Relaxed structures: Pnma PtSi(101) on P21/m ZrSe3(001)

2 cells of PtSi(101) on 3 of ZrSe3(001), with [010] along [010]; the film is strained by +4.3% and −0.5% in the plane and −1.9% along its normal. The learned potential PET-MAD placed the film on the substrate, for up to three pairs of terminations. DFT then relaxed up to 6 Å on each side of the interface, with the rest of the substrate held and the rest of the film rigid, and the same atoms of each slab alone.

The strained slab of Pnma PtSi(101) alone (24 Pt and 24 Si atoms), relaxed in r2SCAN+rVV10:
48
Lattice="3.761 0 0 0 16.253 0 0 0 24" pbc="T T F"
Si 3.159 4.913 6.779
Si 3.155 13.039 6.777
Pt 1.211 6.363 6.893
Pt 1.208 14.489 6.893
Pt 3.423 2.509 7.008
Pt 3.421 10.636 7.007
Si 3.58 0.141 7.562
Si 3.58 8.268 7.562
Si 1.552 2.198 8.302
Si 1.55 10.324 8.302
Si 1.675 5.602 9.049
Si 1.677 13.73 9.047
Pt 1.79 8.004 9.24
Pt 1.79 16.131 9.24
Pt 3.559 4.096 9.31
Pt 3.562 12.223 9.31
Pt 1.604 2.3 10.753
Pt 1.605 10.426 10.753
Si 3.513 0.711 10.906
Pt 3.615 6.414 10.853
Si 3.514 8.837 10.907
Pt 3.614 14.541 10.853
Si 3.583 4.013 11.652
Si 3.583 12.14 11.652
Si 1.705 6.089 12.348
Si 1.705 14.215 12.348
Si 1.699 1.304 13.1
Si 1.699 9.431 13.1
Pt 1.701 3.728 13.185
Pt 3.575 7.829 13.238
Pt 1.701 11.854 13.185
Pt 3.575 15.956 13.238
Pt 3.584 2.096 14.73
Pt 1.7 6.09 14.706
Pt 3.584 10.223 14.73
Pt 1.7 14.216 14.706
Si 3.583 4.564 14.927
Si 3.583 12.691 14.927
Si 3.577 7.932 15.684
Si 3.577 16.059 15.684
Si 1.702 1.939 16.509
Si 1.702 10.066 16.509
Pt 1.696 7.68 17.037
Pt 1.696 15.807 17.037
Pt 3.559 3.692 17.07
Pt 3.559 11.818 17.07
Si 1.683 5.215 17.177
Si 1.683 13.341 17.177
